Relaxed structures: Fm-3m LiBr(110) on Pbca HfO2(010)

4 cells of LiBr(110) on 3 of HfO2(010), with [001] along [001]; the film is strained by −1.8% and −4.2% in the plane and +2.3% along its normal. The learned potential PET-MAD placed the film on the substrate, for up to three pairs of terminations. DFT then relaxed up to 6 Å on each side of the interface, with the rest of the substrate held and the rest of the film rigid, and the same atoms of each slab alone.

The interface (40 Br, 48 Hf, 40 Li and 96 O atoms), relaxed in r2SCAN+rVV10:
224
Lattice="0 5.2138 0 -15.1111 0 0 0 0 51.84" pbc="T T F"
O -13.054 3.417 6.689
O -8.017 3.417 6.689
O -2.98 3.417 6.689
O -10.538 4.408 6.692
O -5.501 4.408 6.692
O -0.464 4.408 6.692
Hf -11.42 2.945 7.698
Hf -6.383 2.945 7.698
Hf -1.346 2.945 7.698
Hf -13.939 4.876 7.697
Hf -8.902 4.876 7.697
Hf -3.865 4.876 7.697
O -12.625 1.197 8.505
O -7.588 1.197 8.505
O -2.551 1.197 8.505
O -10.107 1.41 8.505
O -5.07 1.41 8.505
O -0.033 1.41 8.505
O -15.073 3.901 9.118
O -12.554 3.921 9.118
O -10.036 3.901 9.118
O -7.517 3.921 9.118
O -4.999 3.901 9.118
O -2.48 3.921 9.118
Hf -11.321 0.232 9.953
Hf -6.284 0.232 9.953
Hf -1.247 0.232 9.953
Hf -13.84 2.375 9.953
Hf -8.803 2.375 9.953
Hf -3.766 2.375 9.953
O -14.477 0.657 10.896
O -9.44 0.657 10.896
O -4.403 0.657 10.896
O -11.959 1.951 10.897
O -6.922 1.951 10.897
O -1.885 1.951 10.897
O -14.456 3.249 11.711
O -9.419 3.249 11.711
O -4.382 3.249 11.711
O -11.938 4.573 11.711
O -6.901 4.573 11.711
O -1.864 4.573 11.711
Hf -11.304 2.79 12.652
Hf -6.267 2.79 12.652
Hf -1.23 2.79 12.652
Hf -13.823 5.031 12.652
Hf -8.786 5.031 12.652
Hf -3.749 5.031 12.652
O -10.086 1.242 13.566
O -5.049 1.242 13.566
O -0.012 1.242 13.566
O -12.605 1.365 13.566
O -7.568 1.365 13.566
O -2.531 1.365 13.566
O -12.58 3.849 14.035
O -7.543 3.849 14.035
O -2.506 3.849 14.035
O -15.099 3.972 14.035
O -10.062 3.972 14.035
O -5.025 3.972 14.035
Hf -11.362 0.183 14.949
Hf -6.325 0.183 14.949
Hf -1.288 0.183 14.949
Hf -13.881 2.424 14.949
Hf -8.844 2.424 14.949
Hf -3.807 2.424 14.949
O -13.255 0.645 15.883
O -8.218 0.645 15.883
O -3.181 0.645 15.883
O -10.736 1.962 15.883
O -5.699 1.962 15.883
O -0.662 1.962 15.883
O -13.255 3.252 16.702
O -8.218 3.252 16.702
O -3.181 3.252 16.702
O -10.736 4.569 16.702
O -5.699 4.569 16.702
O -0.662 4.569 16.702
Hf -11.362 2.79 17.636
Hf -6.325 2.79 17.636
Hf -1.288 2.79 17.636
Hf -13.881 5.031 17.636
Hf -8.844 5.031 17.636
Hf -3.807 5.031 17.636
O -12.58 1.242 18.55
O -7.543 1.242 18.55
O -2.506 1.242 18.55
O -15.099 1.365 18.55
O -10.062 1.365 18.55
O -5.025 1.365 18.55
O -10.086 3.849 19.019
O -5.049 3.849 19.019
O -0.012 3.849 19.019
O -12.605 3.972 19.019
O -7.568 3.972 19.019
O -2.531 3.972 19.019
Hf -11.304 0.183 19.933
Hf -6.267 0.183 19.933
Hf -1.23 0.183 19.933
Hf -13.823 2.424 19.933
Hf -8.786 2.424 19.933
Hf -3.749 2.424 19.933
O -14.455 0.648 20.894
O -9.41 0.643 20.865
O -4.371 0.638 20.854
O -11.926 1.969 20.854
O -6.899 1.959 20.894
O -1.854 1.964 20.865
O -14.46 3.253 21.694
O -9.418 3.27 21.675
O -4.399 3.254 21.687
O -11.955 4.566 21.687
O -6.905 4.568 21.694
O -1.863 4.551 21.675
Hf -11.316 2.814 22.608
Hf -1.223 2.81 22.619
Hf -8.779 5.011 22.619
Hf -3.76 5.007 22.608
Hf -6.284 2.831 22.651
Hf -13.839 4.99 22.651
O -12.574 1.315 23.475
O -10.047 1.3 23.462
O -5.019 1.292 23.474
O -2.492 1.308 23.461
O -15.098 1.278 23.557
O -7.542 1.329 23.557
O -2.515 3.844 24.015
O -10.07 3.977 24.015
O -12.59 3.796 24.051
O -7.555 3.869 24.088
O -5.034 4.025 24.051
O 0.001 3.953 24.089
Hf -11.344 0.259 24.837
Hf -3.788 2.348 24.836
Hf -1.302 0.253 24.923
Hf -8.858 2.354 24.923
Hf -6.314 0.318 24.971
Hf -13.869 2.29 24.971
O -12.835 0.926 25.923
O -2.758 1.134 25.948
O -10.314 1.475 25.949
O -5.279 1.682 25.922
O -7.752 1.22 26.122
O -0.197 1.388 26.122
Br -9.471 3.914 27.311
Br -1.914 3.909 27.312
Br -13.39 3.608 27.419
Br -5.835 4.214 27.42
Li -13.861 0.898 27.456
Li -9.295 1.17 27.497
Li -1.742 1.439 27.498
Li -6.302 1.709 27.457
Li -11.429 3.77 29.345
Li -3.873 4.054 29.347
Br -11.435 1.181 29.378
Br -3.88 1.43 29.378
Li -0.115 3.8 29.494
Li -7.671 4.024 29.494
Br -0.14 1.207 29.56
Br -7.696 1.403 29.56
Li -13.26 1.248 31.36
Li -9.65 1.3 31.375
Li -2.093 1.31 31.376
Li -5.706 1.363 31.362
Br -13.321 3.854 31.368
Br -9.574 3.91 31.381
Br -2.019 3.914 31.38
Br -5.766 3.97 31.368
Br -11.451 1.306 33.351
Br -7.673 1.306 33.351
Br -3.895 1.306 33.351
Br -0.118 1.306 33.351
Li -11.451 3.912 33.351
Li -7.673 3.912 33.351
Li -3.895 3.912 33.351
Li -0.118 3.912 33.351
Li -13.34 1.306 35.318
Li -9.562 1.306 35.318
Li -5.784 1.306 35.318
Li -2.006 1.306 35.318
Br -13.34 3.912 35.318
Br -9.562 3.912 35.318
Br -5.784 3.912 35.318
Br -2.006 3.912 35.318
Br -11.451 1.306 37.285
Br -7.673 1.306 37.285
Br -3.895 1.306 37.285
Br -0.118 1.306 37.285
Li -11.451 3.912 37.285
Li -7.673 3.912 37.285
Li -3.895 3.912 37.285
Li -0.118 3.912 37.285
Li -13.34 1.306 39.253
Li -9.562 1.306 39.253
Li -5.784 1.306 39.253
Li -2.006 1.306 39.253
Br -13.34 3.912 39.253
Br -9.562 3.912 39.253
Br -5.784 3.912 39.253
Br -2.006 3.912 39.253
Li -11.45 3.914 41.116
Li -7.673 3.914 41.116
Li -3.895 3.914 41.116
Li -0.117 3.914 41.116
Br -11.451 1.304 41.206
Br -7.673 1.304 41.206
Br -3.896 1.304 41.206
Br -0.118 1.304 41.206
Br -13.337 3.913 43.104
Br -9.559 3.913 43.104
Br -5.782 3.913 43.104
Br -2.004 3.913 43.104
Li -13.329 1.307 43.349
Li -9.551 1.307 43.349
Li -5.773 1.307 43.349
Li -1.995 1.307 43.349
Li -11.448 3.911 44.777
Li -7.671 3.911 44.777
Li -3.893 3.911 44.777
Li -0.115 3.911 44.777
Br -11.445 1.303 45.178
Br -7.667 1.303 45.178
Br -3.889 1.303 45.178
Br -0.112 1.303 45.178

The strained slab of Fm-3m LiBr(110) alone (40 Br and 40 Li atoms), relaxed in r2SCAN+rVV10:
80
Lattice="0 5.2138 0 -15.1111 0 0 0 0 32" pbc="T T F"
Br -13.332 3.914 7.121
Br -9.552 3.92 7.119
Br -5.776 3.916 7.121
Br -1.997 3.913 7.12
Li -13.332 1.303 7.528
Li -9.554 1.305 7.524
Li -5.776 1.314 7.528
Li -1.999 1.315 7.525
Li -11.44 3.917 8.94
Li -3.884 3.914 8.941
Li -7.662 3.917 8.957
Li -0.107 3.916 8.956
Br -11.442 1.31 9.2
Br -7.664 1.308 9.2
Br -3.886 1.303 9.2
Br -0.109 1.308 9.2
Br -13.332 3.915 11.104
Br -9.553 3.915 11.105
Br -5.777 3.914 11.104
Br -1.998 3.914 11.105
Li -13.334 1.311 11.197
Li -9.551 1.311 11.198
Li -5.778 1.31 11.197
Li -1.995 1.31 11.197
Br -11.443 1.309 13.054
Br -7.665 1.309 13.054
Br -3.887 1.309 13.054
Br -0.109 1.309 13.054
Li -11.443 3.916 13.054
Li -7.665 3.916 13.054
Li -3.887 3.916 13.054
Li -0.109 3.916 13.054
Li -13.332 1.309 15.021
Li -9.554 1.309 15.021
Li -5.776 1.309 15.021
Li -1.998 1.309 15.021
Br -13.332 3.916 15.021
Br -9.554 3.916 15.021
Br -5.776 3.916 15.021
Br -1.998 3.916 15.021
Br -11.443 1.309 16.988
Br -7.665 1.309 16.988
Br -3.887 1.309 16.988
Br -0.109 1.309 16.988
Li -11.443 3.916 16.988
Li -7.665 3.916 16.988
Li -3.887 3.916 16.988
Li -0.109 3.916 16.988
Li -13.332 1.309 18.956
Li -9.554 1.309 18.956
Li -5.776 1.309 18.956
Li -1.998 1.309 18.956
Br -13.332 3.916 18.956
Br -9.554 3.916 18.956
Br -5.776 3.916 18.956
Br -1.998 3.916 18.956
Li -11.442 3.917 20.819
Li -7.664 3.917 20.819
Li -3.887 3.917 20.819
Li -0.109 3.917 20.819
Br -11.443 1.307 20.909
Br -7.665 1.307 20.909
Br -3.887 1.307 20.909
Br -0.11 1.307 20.909
Br -13.329 3.916 22.807
Br -9.551 3.916 22.807
Br -5.773 3.916 22.807
Br -1.996 3.916 22.807
Li -13.32 1.31 23.052
Li -9.543 1.31 23.052
Li -5.765 1.31 23.052
Li -1.987 1.31 23.052
Li -11.44 3.914 24.48
Li -7.662 3.914 24.48
Li -3.885 3.914 24.48
Li -0.107 3.914 24.48
Br -11.437 1.306 24.881
Br -7.659 1.306 24.881
Br -3.881 1.306 24.881
Br -0.103 1.306 24.881
